Relaxed structures from a DFT study of these cases:
- AlCl3 adsorbed on a full inhibitor layer of butanethiol (bound by BuSH → C4H9* + S* + ½ H2; 2.7 per nm²) on bare W(110)
- the reaction AlCl3 → AlCl2* + Cl* at a full inhibitor layer of butanethiol (bound by BuSH → C4H9* + S* + ½ H2; 2.7 per nm²) on bare W(110)
- the reaction [S]* + AlCl3 → Cl* + [S]AlCl2* at a full inhibitor layer of butanethiol (bound by BuSH → C4H9* + S* + ½ H2; 2.7 per nm²) on bare W(110)
- AlCl3 adsorbed on a full inhibitor layer of butanethiol (bound by BuSH → C4H9* + S* + ½ H2; 2.7 per nm²), less one molecule per cell, on bare W(110)
- the reaction AlCl3 → AlCl2* + Cl* at a full inhibitor layer of butanethiol (bound by BuSH → C4H9* + S* + ½ H2; 2.7 per nm²), less one molecule per cell, on bare W(110)

They can include metastable forms and reference structures, such as a clean host or a free molecule. Learned potentials proposed many of the starting structures, and made any amorphous part.

A slab (C16ClH36S3W84), relaxed in r2SCAN+rVV10 with the first 42 atoms held:
140
Lattice="12.9382 0 0 -5.9863 11.47 0 0 0 25" pbc="T T F"
W 3.862 0.273 6
W 11.586 0.819 6
W 6.373 1.365 6
W 1.159 1.912 6
W 8.883 2.458 6
W 3.669 3.004 6
W -1.545 3.55 6
W 6.179 4.096 6
W 0.965 4.643 6
W 8.69 5.189 6
W 3.476 5.735 6
W -1.738 6.281 6
W 5.986 6.827 6
W 0.772 7.374 6
W 8.497 7.92 6
W 3.283 8.466 6
W -1.931 9.012 6
W 5.793 9.558 6
W 0.579 10.104 6
W -4.635 10.651 6
W 3.09 11.197 6
W 0 0 8.235
W 7.724 0.546 8.235
W 2.51 1.092 8.235
W 10.235 1.639 8.235
W 5.021 2.185 8.235
W -0.193 2.731 8.235
W 7.531 3.277 8.235
W 2.317 3.823 8.235
W 10.042 4.37 8.235
W 4.828 4.916 8.235
W -0.386 5.462 8.235
W 7.338 6.008 8.235
W 2.124 6.554 8.235
W -3.09 7.101 8.235
W 4.635 7.647 8.235
W -0.579 8.193 8.235
W 7.145 8.739 8.235
W 1.931 9.285 8.235
W -3.283 9.832 8.235
W 4.441 10.378 8.235
W -0.772 10.924 8.235
W -1.555 3.555 10.44
W 8.706 5.19 10.435
W 0.573 10.107 10.446
W 3.891 0.267 10.459
W 11.588 0.823 10.482
W 6.367 1.359 10.47
W 1.166 1.909 10.471
W 8.878 2.456 10.468
W 3.673 3.014 10.517
W 6.168 4.09 10.501
W 0.977 4.638 10.456
W 3.475 5.736 10.526
W -1.736 6.29 10.469
W 5.978 6.821 10.473
W 0.773 7.366 10.486
W 8.479 7.925 10.468
W 3.273 8.467 10.453
W -1.937 9.008 10.488
W 5.79 9.565 10.479
W -4.641 10.65 10.492
W 3.094 11.202 10.472
W 7.793 0.506 12.609
W 2.538 1.026 12.578
W -0.225 2.768 12.602
W 7.548 3.267 12.597
W 10.007 4.344 12.59
W -0.387 5.43 12.636
W 7.385 5.994 12.642
W -3.132 7.077 12.638
W 7.13 8.757 12.626
W 1.912 9.238 12.603
W 4.461 10.441 12.646
W -0.78 10.915 12.648
W 0.034 0.01 12.739
W 10.251 1.662 12.717
W 2.323 3.792 12.729
W 4.862 4.928 12.694
W 2.098 6.559 12.72
W 4.59 7.743 12.707
W -0.596 8.229 12.661
W -3.298 9.836 12.714
W 5.062 2.123 12.804
C 9.457 0.369 14.398
S 1.178 1.919 14.359
S 5.873 6.506 14.398
S -1.502 6.695 14.386
C 2.7 7.932 14.441
C -5.108 9.83 14.487
H 10.623 2.274 14.629
Cl 4.024 3.673 14.642
H 1.683 5.935 14.619
H 8.372 0.22 14.666
C 5.064 0.788 14.683
H 2.226 8.943 14.653
H 3.943 10.85 14.692
H -0.761 11.121 14.658
H 3.739 8.063 14.814
H -2.863 9.946 14.77
H -5.566 10.805 14.798
H 7.096 9.094 14.881
H 4.059 0.839 15.12
C 10.051 1.48 15.249
C 1.969 6.871 15.243
H 7.008 1.589 15.258
C -3.823 9.629 15.292
H 0.983 7.243 15.533
H -3.699 8.558 15.468
C 6.067 1.29 15.736
H 9.247 2.082 15.681
H 11.855 0.485 15.811
H 3.704 5.954 16.123
H 5.668 2.208 16.18
C 11.055 1.046 16.306
H -0.832 2.937 16.376
H 1.759 4.361 16.421
C 2.72 6.305 16.441
H 0.76 10.83 16.407
H -3.618 11.442 16.45
C -3.795 10.377 16.627
C 6.353 0.286 16.85
H 10.558 0.35 16.992
C 11.63 2.233 17.064
C 1.939 5.186 17.116
H 2.894 7.128 17.145
H -1.774 9.724 17.059
H -4.788 10.297 17.083
H 5.411 0.016 17.334
H 8.287 1.078 17.443
H 0.966 5.541 17.464
H 10.846 2.769 17.604
C -2.745 9.783 17.555
H -0.555 1.915 17.787
H -3.023 8.767 17.845
C 7.325 0.822 17.893
H 2.481 4.786 17.974
H 6.932 1.728 18.361
H -2.627 10.374 18.465
H 7.512 0.091 18.682

A molecule (AlCl2S, net moment 1 μB), relaxed in r2SCAN+rVV10:
4
AlCl2S
S 0.739 -0.955 -1.746
Al -0.009 0.016 0.025
Cl 0.947 1.709 0.744
Cl -1.676 -0.77 0.976

A slab (AlC12Cl3H27S3W84), relaxed in r2SCAN+rVV10 with the first 42 atoms held:
130
Lattice="12.9382 0 0 -5.9863 11.47 0 0 0 25" pbc="T T F"
W 3.862 0.273 6
W 11.586 0.819 6
W 6.373 1.365 6
W 1.159 1.912 6
W 8.883 2.458 6
W 3.669 3.004 6
W -1.545 3.55 6
W 6.179 4.096 6
W 0.965 4.643 6
W 8.69 5.189 6
W 3.476 5.735 6
W -1.738 6.281 6
W 5.986 6.827 6
W 0.772 7.374 6
W 8.497 7.92 6
W 3.283 8.466 6
W -1.931 9.012 6
W 5.793 9.558 6
W 0.579 10.104 6
W -4.635 10.651 6
W 3.09 11.197 6
W 0 0 8.235
W 7.724 0.546 8.235
W 2.51 1.092 8.235
W 10.235 1.639 8.235
W 5.021 2.185 8.235
W -0.193 2.731 8.235
W 7.531 3.277 8.235
W 2.317 3.823 8.235
W 10.042 4.37 8.235
W 4.828 4.916 8.235
W -0.386 5.462 8.235
W 7.338 6.008 8.235
W 2.124 6.554 8.235
W -3.09 7.101 8.235
W 4.635 7.647 8.235
W -0.579 8.193 8.235
W 7.145 8.739 8.235
W 1.931 9.285 8.235
W -3.283 9.832 8.235
W 4.441 10.378 8.235
W -0.772 10.924 8.235
W 3.877 0.259 10.448
W -1.546 3.546 10.407
W 5.968 6.838 10.42
W 0.59 10.102 10.436
W 11.595 0.821 10.476
W 6.378 1.378 10.487
W 1.164 1.899 10.47
W 8.875 2.458 10.484
W 3.666 2.992 10.481
W 6.177 4.096 10.497
W 0.971 4.633 10.473
W 8.677 5.196 10.481
W 3.469 5.728 10.488
W -1.749 6.287 10.506
W 0.771 7.365 10.486
W 8.495 7.926 10.487
W 3.277 8.461 10.472
W -1.943 8.999 10.503
W 5.801 9.571 10.467
W -4.623 10.661 10.502
W 3.097 11.203 10.476
W 7.796 0.486 12.639
W 2.638 1.083 12.63
W -0.253 2.785 12.598
W 10.053 4.284 12.592
W 4.788 4.91 12.598
W 7.238 6.059 12.629
W 7.114 8.709 12.607
W 1.917 9.219 12.629
W 4.478 10.429 12.631
W -0.738 10.938 12.639
W 0.065 0.026 12.733
W 10.256 1.639 12.704
W 5.06 2.166 12.698
W 7.523 3.331 12.731
W 2.323 3.806 12.654
W -0.43 5.451 12.66
W 2.129 6.53 12.725
W 4.624 7.688 12.657
W -0.571 8.262 12.67
W -3.139 7.048 12.759
W -3.304 9.824 12.761
S 1.177 1.959 14.323
S 8.667 5.168 14.347
C 9.477 0.342 14.364
S -1.316 6.875 14.433
C 2.888 7.852 14.393
C -5.066 9.91 14.366
H 10.583 2.272 14.64
H 1.765 5.893 14.576
H 8.402 0.171 14.658
H 3.978 7.957 14.69
H 2.439 8.842 14.696
H 7.222 9.043 14.691
H -2.812 9.876 14.71
H 3.968 10.828 14.674
H 7.228 10.797 14.673
Cl 6.285 2.751 14.923
Al 5.543 0.387 15.137
C 10.032 1.457 15.241
C 2.262 6.741 15.217
C -3.834 9.926 15.256
H 4.138 5.77 15.558
H 9.199 2.019 15.673
H -3.744 10.901 15.738
H 11.836 0.468 15.827
H 1.387 7.121 15.751
H -3.857 7.839 15.766
H 2.427 3.999 15.899
C 3.228 5.996 16.129
C 11.026 1.027 16.308
C -3.787 8.8 16.286
H -0.856 2.917 16.392
Cl 4.002 1.029 16.526
H -1.633 8.824 16.543
Cl 0.985 10.922 16.498
C 2.638 4.717 16.698
H 3.519 6.68 16.934
H 8.254 8.887 16.91
H 10.517 0.335 16.986
C 11.589 2.217 17.072
H 1.704 4.911 17.231
C -2.539 8.857 17.153
H 3.331 4.232 17.385
H 10.795 2.758 17.591
H -2.506 9.778 17.737
H -0.615 1.899 17.812
H -2.508 8.009 17.839

A slab (AlC12Cl3H27S3W84), relaxed in r2SCAN+rVV10 with the first 42 atoms held:
130
Lattice="12.9382 0 0 -5.9863 11.47 0 0 0 25" pbc="T T F"
W 3.862 0.273 6
W 11.586 0.819 6
W 6.373 1.365 6
W 1.159 1.912 6
W 8.883 2.458 6
W 3.669 3.004 6
W -1.545 3.55 6
W 6.179 4.096 6
W 0.965 4.643 6
W 8.69 5.189 6
W 3.476 5.735 6
W -1.738 6.281 6
W 5.986 6.827 6
W 0.772 7.374 6
W 8.497 7.92 6
W 3.283 8.466 6
W -1.931 9.012 6
W 5.793 9.558 6
W 0.579 10.104 6
W -4.635 10.651 6
W 3.09 11.197 6
W 0 0 8.235
W 7.724 0.546 8.235
W 2.51 1.092 8.235
W 10.235 1.639 8.235
W 5.021 2.185 8.235
W -0.193 2.731 8.235
W 7.531 3.277 8.235
W 2.317 3.823 8.235
W 10.042 4.37 8.235
W 4.828 4.916 8.235
W -0.386 5.462 8.235
W 7.338 6.008 8.235
W 2.124 6.554 8.235
W -3.09 7.101 8.235
W 4.635 7.647 8.235
W -0.579 8.193 8.235
W 7.145 8.739 8.235
W 1.931 9.285 8.235
W -3.283 9.832 8.235
W 4.441 10.378 8.235
W -0.772 10.924 8.235
W -1.549 3.546 10.41
W 5.968 6.838 10.421
W 0.58 10.112 10.445
W 3.885 0.259 10.476
W 11.596 0.819 10.479
W 6.379 1.372 10.474
W 1.154 1.896 10.461
W 8.88 2.46 10.477
W 3.658 2.996 10.479
W 6.179 4.101 10.487
W 0.973 4.634 10.471
W 8.677 5.194 10.48
W 3.471 5.732 10.484
W -1.751 6.281 10.501
W 0.773 7.364 10.482
W 8.494 7.927 10.484
W 3.276 8.463 10.468
W -1.945 9.003 10.506
W 5.801 9.574 10.472
W -4.619 10.667 10.518
W 3.098 11.202 10.474
W 7.81 0.5 12.604
W -0.217 2.77 12.597
W 2.323 3.833 12.639
W 10.057 4.28 12.594
W 4.785 4.935 12.6
W 7.241 6.066 12.627
W -0.561 8.22 12.638
W 7.109 8.7 12.611
W 1.936 9.211 12.609
W 4.482 10.425 12.636
W 2.609 1.108 12.692
W 10.256 1.642 12.711
W 5.054 2.205 12.665
W 7.511 3.325 12.726
W -0.426 5.438 12.664
W 2.127 6.543 12.728
W -3.135 7.048 12.746
W 4.626 7.686 12.664
W -0.696 10.883 12.675
W 0.063 0.028 12.755
W -3.308 9.83 12.768
S 8.645 5.125 14.341
C 9.426 0.36 14.395
S 1.025 1.823 14.394
S -1.333 6.873 14.431
C 2.878 7.867 14.392
C -5.063 9.864 14.385
H 10.613 2.253 14.64
H 1.697 5.945 14.573
H 2.441 8.883 14.648
H 8.343 0.215 14.672
H 3.958 7.951 14.716
H 7.186 9.005 14.66
H 3.917 10.848 14.698
H 7.26 10.752 14.718
H -2.866 9.598 14.801
Al 4.12 0.954 14.89
Cl 6.223 2.739 14.893
C 10.013 1.477 15.249
C 2.18 6.802 15.214
C -3.862 9.778 15.325
Cl -0.459 10.748 15.317
H 9.202 2.09 15.652
H 3.921 5.647 15.689
H 1.284 7.222 15.68
H 8.867 7.698 15.834
H -3.732 10.737 15.836
H 11.777 0.445 15.883
H 1.936 4.186 16.16
C 3.044 6.048 16.212
C 10.975 1.035 16.341
H -0.868 2.902 16.423
C -3.981 8.656 16.357
H -1.872 8.442 16.8
Cl 3.499 1.513 16.854
C 2.268 4.931 16.891
H 8.02 8.811 16.902
H 10.437 0.365 17.021
H 3.413 6.766 16.953
C 11.558 2.217 17.103
C -2.809 8.635 17.325
H 1.382 5.322 17.397
H 10.771 2.778 17.613
H 2.882 4.408 17.624
H -0.657 1.889 17.849
H -2.71 9.593 17.842
H -2.941 7.854 18.075

A slab (AlC12Cl3H27S3W84), relaxed in r2SCAN+rVV10 with the first 42 atoms held:
130
Lattice="12.9382 0 0 -5.9863 11.47 0 0 0 25" pbc="T T F"
W 3.862 0.273 6
W 11.586 0.819 6
W 6.373 1.365 6
W 1.159 1.912 6
W 8.883 2.458 6
W 3.669 3.004 6
W -1.545 3.55 6
W 6.179 4.096 6
W 0.965 4.643 6
W 8.69 5.189 6
W 3.476 5.735 6
W -1.738 6.281 6
W 5.986 6.827 6
W 0.772 7.374 6
W 8.497 7.92 6
W 3.283 8.466 6
W -1.931 9.012 6
W 5.793 9.558 6
W 0.579 10.104 6
W -4.635 10.651 6
W 3.09 11.197 6
W 0 0 8.235
W 7.724 0.546 8.235
W 2.51 1.092 8.235
W 10.235 1.639 8.235
W 5.021 2.185 8.235
W -0.193 2.731 8.235
W 7.531 3.277 8.235
W 2.317 3.823 8.235
W 10.042 4.37 8.235
W 4.828 4.916 8.235
W -0.386 5.462 8.235
W 7.338 6.008 8.235
W 2.124 6.554 8.235
W -3.09 7.101 8.235
W 4.635 7.647 8.235
W -0.579 8.193 8.235
W 7.145 8.739 8.235
W 1.931 9.285 8.235
W -3.283 9.832 8.235
W 4.441 10.378 8.235
W -0.772 10.924 8.235
W -1.56 3.563 10.437
W 0.983 4.641 10.443
W 5.977 6.836 10.435
W 3.881 0.256 10.453
W 11.593 0.834 10.471
W 6.369 1.343 10.462
W 1.161 1.915 10.466
W 8.895 2.465 10.499
W 3.659 3.004 10.479
W 6.178 4.098 10.486
W 8.684 5.186 10.515
W 3.475 5.726 10.49
W -1.741 6.285 10.482
W 0.769 7.371 10.486
W 8.479 7.932 10.458
W 3.277 8.462 10.473
W -1.921 9.013 10.501
W 5.805 9.572 10.465
W 0.572 10.101 10.489
W -4.639 10.666 10.487
W 3.112 11.196 10.457
W 2.572 1.028 12.6
W -0.219 2.785 12.601
W 4.853 4.975 12.614
W -0.344 5.447 12.606
W -3.139 7.179 12.621
W 7.104 8.68 12.609
W 1.954 9.21 12.601
W 4.485 10.441 12.606
W 0.06 0.036 12.728
W 7.836 0.492 12.685
W 10.287 1.686 12.714
W 4.986 2.177 12.683
W 7.496 3.201 12.671
W 2.325 3.781 12.706
W 7.315 6.016 12.696
W 2.127 6.536 12.709
W 4.628 7.677 12.661
W -0.635 8.181 12.733
W -3.33 9.847 12.726
W -0.752 10.937 12.736
W 10.046 4.399 12.752
C 9.578 0.311 14.338
C -5.073 9.922 14.347
S 1.177 1.921 14.351
S 8.258 4.614 14.438
S -1.719 6.31 14.368
C 2.869 7.869 14.4
H 8.442 0.146 14.58
Al 6.351 1.282 14.643
H 10.559 2.314 14.61
Cl 4.097 3.693 14.575
H 7.197 9.047 14.64
H 1.818 5.904 14.653
H 3.946 7.936 14.729
H 2.471 8.892 14.659
H 4.061 10.799 14.662
H 7.223 10.793 14.682
Cl -0.344 9.511 14.85
H -2.875 9.684 14.76
C 10.061 1.447 15.214
C 2.148 6.835 15.251
C -3.862 9.88 15.283
H 9.202 1.969 15.646
H 1.194 7.243 15.593
H -3.713 10.862 15.742
H 11.926 0.575 15.809
H 8.786 7.824 15.824
H 3.925 5.929 16.048
C 11.087 1.098 16.279
H -0.902 3.045 16.303
C -4.005 8.781 16.338
C 2.957 6.28 16.417
H 1.981 4.343 16.473
Cl 6.461 1.277 16.759
H -1.926 8.375 16.788
H 8.008 8.986 16.889
H 10.623 0.397 16.981
C 11.583 2.34 17.006
C 2.217 5.17 17.148
H 3.165 7.112 17.099
C -2.833 8.692 17.302
H 10.759 2.852 17.508
H 1.274 5.536 17.563
H -0.604 2.087 17.756
H -2.63 9.657 17.772
H 2.814 4.769 17.968
H -3.044 7.969 18.091
